Relaxed surfaces of OsAu8Sn10Mg8 (I-4m2)

Miller indices refer to the conventional cell with roughly a = 13.6 Å, c = 6.4 Å. A slab's termination, or an adsorbate's site, needn't be the most stable one. Unless it was free, the lattice is the bulk crystal's, which may come from another functional.

A (100) slab (16 Au, 16 Mg, 2 Os and 20 Sn atoms), relaxed in RPBE:
54
Lattice="6.5731 0 0 0 14.0057 0 0 0 26.1878" pbc="T T F"
Sn 1.719 2.312 7.013
Sn 1.719 11.694 7.013
Au 0.043 0 7.239
Au 0.07 4.592 7.387
Sn 1.662 7.003 7.428
Au 0.07 9.413 7.387
Mg 5.049 2.304 7.45
Mg 5.119 7.003 7.527
Mg 5.049 11.702 7.45
Os 3.235 7.003 9.504
Sn 1.632 0 9.579
Sn 4.907 0 9.593
Au 3.243 2.374 9.582
Mg 1.642 4.663 9.648
Sn 4.766 4.776 9.635
Sn 4.766 9.23 9.635
Mg 1.642 9.343 9.648
Au 3.243 11.632 9.582
Sn 1.726 7.003 11.748
Mg 4.881 2.307 11.932
Au 6.527 4.671 11.903
Mg 4.874 7.003 11.869
Au 6.527 9.334 11.903
Mg 4.881 11.699 11.932
Au 6.524 0 11.978
Sn 1.612 2.371 11.987
Sn 1.612 11.634 11.987
Sn 4.898 4.632 14.2
Au 3.237 7.003 14.209
Sn 4.898 9.374 14.2
Mg 1.588 0 14.319
Au 3.241 2.331 14.285
Mg 1.594 4.696 14.256
Mg 1.594 9.31 14.256
Au 3.241 11.674 14.285
Sn 5.013 0 14.44
Mg 4.929 2.34 16.54
Mg 4.929 11.666 16.54
Sn 1.48 2.227 16.552
Au 6.529 4.629 16.605
Sn 1.621 7.003 16.595
Sn 4.919 7.003 16.609
Au 6.529 9.377 16.605
Sn 1.48 11.779 16.552
Os 6.521 0 16.684
Mg 1.832 0 18.661
Mg 1.763 4.699 18.737
Mg 1.763 9.307 18.737
Sn 4.948 0 18.76
Au 3.356 2.411 18.801
Au 3.356 11.595 18.801
Au 3.329 7.003 18.949
Sn 5.006 4.691 19.175
Sn 5.006 9.315 19.175

A (100) slab with H added as an adsorbate (16 Au, 1 H, 16 Mg, 2 Os and 20 Sn atoms), relaxed in RPBE with the first 36 atoms held:
55
Lattice="6.5731 0 0 0 14.0057 0 0 0 26.1878" pbc="T T F"
Sn 1.719 2.312 5.763
Sn 1.719 11.694 5.763
Au 0.043 0 5.989
Au 0.07 4.592 6.137
Au 0.07 9.413 6.137
Mg 5.049 2.304 6.2
Sn 1.662 7.003 6.178
Mg 5.049 11.702 6.2
Mg 5.119 7.003 6.277
Sn 1.632 0 8.329
Sn 4.907 0 8.343
Au 3.243 2.374 8.332
Os 3.235 7.003 8.254
Au 3.243 11.632 8.332
Mg 1.642 4.663 8.398
Sn 4.766 4.776 8.385
Sn 4.766 9.23 8.385
Mg 1.642 9.343 8.398
Sn 1.726 7.003 10.498
Mg 4.874 7.003 10.619
Au 6.524 0 10.728
Mg 4.881 2.307 10.682
Sn 1.612 2.371 10.737
Au 6.527 4.671 10.653
Au 6.527 9.334 10.653
Sn 1.612 11.634 10.737
Mg 4.881 11.699 10.682
Au 3.241 2.331 13.035
Sn 4.898 4.632 12.95
Mg 1.594 4.696 13.006
Au 3.237 7.003 12.959
Mg 1.594 9.31 13.006
Sn 4.898 9.374 12.95
Au 3.241 11.674 13.035
Mg 1.588 0 13.069
Sn 5.013 0 13.19
Sn 1.555 2.238 15.277
Mg 4.883 2.352 15.287
Sn 1.608 6.98 15.338
Au 6.503 9.365 15.341
Mg 4.903 11.674 15.309
Sn 1.462 11.768 15.301
Au 6.532 4.598 15.352
Sn 4.911 6.969 15.374
Os 6.468 0.053 15.515
H 6.313 1.304 16.574
Mg 1.842 13.935 17.4
Mg 1.803 4.608 17.458
Mg 1.686 9.204 17.521
Au 3.298 11.458 17.514
Au 3.392 2.282 17.601
Au 3.318 6.923 17.717
Sn 4.893 13.799 17.706
Sn 5.001 4.614 17.936
Sn 4.983 9.244 17.942

A (100) slab with H added as an adsorbate (16 Au, 1 H, 16 Mg, 2 Os and 20 Sn atoms), relaxed in RPBE with the first 36 atoms held:
55
Lattice="6.5731 0 0 0 14.0057 0 0 0 26.1878" pbc="T T F"
Sn 1.719 2.312 5.763
Sn 1.719 11.694 5.763
Au 0.043 0 5.989
Au 0.07 4.592 6.137
Au 0.07 9.413 6.137
Mg 5.049 2.304 6.2
Sn 1.662 7.003 6.178
Mg 5.049 11.702 6.2
Mg 5.119 7.003 6.277
Sn 1.632 0 8.329
Sn 4.907 0 8.343
Au 3.243 2.374 8.332
Os 3.235 7.003 8.254
Au 3.243 11.632 8.332
Mg 1.642 4.663 8.398
Sn 4.766 4.776 8.385
Sn 4.766 9.23 8.385
Mg 1.642 9.343 8.398
Sn 1.726 7.003 10.498
Mg 4.874 7.003 10.619
Au 6.524 0 10.728
Mg 4.881 2.307 10.682
Sn 1.612 2.371 10.737
Au 6.527 4.671 10.653
Au 6.527 9.334 10.653
Sn 1.612 11.634 10.737
Mg 4.881 11.699 10.682
Au 3.241 2.331 13.035
Sn 4.898 4.632 12.95
Mg 1.594 4.696 13.006
Au 3.237 7.003 12.959
Mg 1.594 9.31 13.006
Sn 4.898 9.374 12.95
Au 3.241 11.674 13.035
Mg 1.588 0 13.069
Sn 5.013 0 13.19
Sn 1.462 2.229 15.285
Mg 4.917 2.329 15.297
Sn 1.588 6.997 15.27
Au 6.538 9.355 15.346
Mg 4.935 11.655 15.279
Sn 1.475 11.773 15.292
Au 6.482 4.651 15.36
Os 6.514 14.004 15.422
Sn 4.819 7.016 15.506
Mg 1.752 4.663 17.436
Mg 1.845 13.985 17.378
Au 3.354 2.381 17.545
Au 3.345 11.544 17.52
Sn 4.937 13.966 17.507
Mg 1.711 9.27 17.551
Sn 4.967 4.692 17.921
Au 3.237 6.955 17.868
Sn 5.044 9.33 17.892
H 1.995 7.595 18.837

A (100) slab with S added as an adsorbate (16 Au, 16 Mg, 2 Os, 1 S and 20 Sn atoms), relaxed in RPBE with the first 36 atoms held:
55
Lattice="6.5731 0 0 0 14.0057 0 0 0 26.1878" pbc="T T F"
Sn 1.719 2.312 5.763
Sn 1.719 11.694 5.763
Au 0.043 0 5.989
Au 0.07 4.592 6.137
Au 0.07 9.413 6.137
Mg 5.049 2.304 6.2
Sn 1.662 7.003 6.178
Mg 5.049 11.702 6.2
Mg 5.119 7.003 6.277
Sn 1.632 0 8.329
Sn 4.907 0 8.343
Au 3.243 2.374 8.332
Os 3.235 7.003 8.254
Au 3.243 11.632 8.332
Mg 1.642 4.663 8.398
Sn 4.766 4.776 8.385
Sn 4.766 9.23 8.385
Mg 1.642 9.343 8.398
Sn 1.726 7.003 10.498
Mg 4.874 7.003 10.619
Au 6.524 0 10.728
Mg 4.881 2.307 10.682
Sn 1.612 2.371 10.737
Au 6.527 4.671 10.653
Au 6.527 9.334 10.653
Sn 1.612 11.634 10.737
Mg 4.881 11.699 10.682
Au 3.241 2.331 13.035
Sn 4.898 4.632 12.95
Mg 1.594 4.696 13.006
Au 3.237 7.003 12.959
Mg 1.594 9.31 13.006
Sn 4.898 9.374 12.95
Au 3.241 11.674 13.035
Mg 1.588 0 13.069
Sn 5.013 0 13.19
Sn 1.495 2.214 15.298
Mg 4.934 2.347 15.291
Au 6.569 4.615 15.345
Sn 4.98 6.961 15.292
Mg 4.936 11.683 15.282
Sn 1.469 11.77 15.303
Os 6.508 0.005 15.431
Sn 1.648 7.05 15.381
Au 6.537 9.384 15.363
Mg 1.803 0.039 17.426
Sn 4.97 0.025 17.54
Mg 1.779 4.693 17.482
Au 3.296 11.686 17.495
Au 3.376 2.422 17.554
Au 3.379 6.972 17.649
Mg 1.679 9.302 17.763
Sn 4.919 9.382 17.812
Sn 5.033 4.696 17.923
S 0.065 9.469 19.526

A (100) slab with S added as an adsorbate (16 Au, 16 Mg, 2 Os, 1 S and 20 Sn atoms), relaxed in RPBE with the first 36 atoms held:
55
Lattice="6.5731 0 0 0 14.0057 0 0 0 26.1878" pbc="T T F"
Sn 1.719 2.312 5.763
Sn 1.719 11.694 5.763
Au 0.043 0 5.989
Au 0.07 4.592 6.137
Au 0.07 9.413 6.137
Mg 5.049 2.304 6.2
Sn 1.662 7.003 6.178
Mg 5.049 11.702 6.2
Mg 5.119 7.003 6.277
Sn 1.632 0 8.329
Sn 4.907 0 8.343
Au 3.243 2.374 8.332
Os 3.235 7.003 8.254
Au 3.243 11.632 8.332
Mg 1.642 4.663 8.398
Sn 4.766 4.776 8.385
Sn 4.766 9.23 8.385
Mg 1.642 9.343 8.398
Sn 1.726 7.003 10.498
Mg 4.874 7.003 10.619
Au 6.524 0 10.728
Mg 4.881 2.307 10.682
Sn 1.612 2.371 10.737
Au 6.527 4.671 10.653
Au 6.527 9.334 10.653
Sn 1.612 11.634 10.737
Mg 4.881 11.699 10.682
Au 3.241 2.331 13.035
Sn 4.898 4.632 12.95
Mg 1.594 4.696 13.006
Au 3.237 7.003 12.959
Mg 1.594 9.31 13.006
Sn 4.898 9.374 12.95
Au 3.241 11.674 13.035
Mg 1.588 0 13.069
Sn 5.013 0 13.19
Sn 1.466 2.211 15.222
Mg 4.985 11.618 15.228
Au 6.543 4.63 15.341
Au 0.027 9.387 15.337
Os 6.488 0.008 15.444
Mg 4.878 2.37 15.36
Sn 1.63 6.937 15.352
Sn 4.921 7.037 15.364
Sn 1.522 11.884 15.45
Sn 4.597 13.935 17.265
Mg 1.744 9.202 17.489
Au 3.441 11.366 17.508
Au 3.313 2.382 17.606
Au 3.228 6.851 17.701
Mg 1.525 4.579 17.806
Sn 4.936 4.621 17.812
Mg 0.987 0.777 17.856
Sn 5.013 9.12 17.954
S 1.344 2.65 19.324
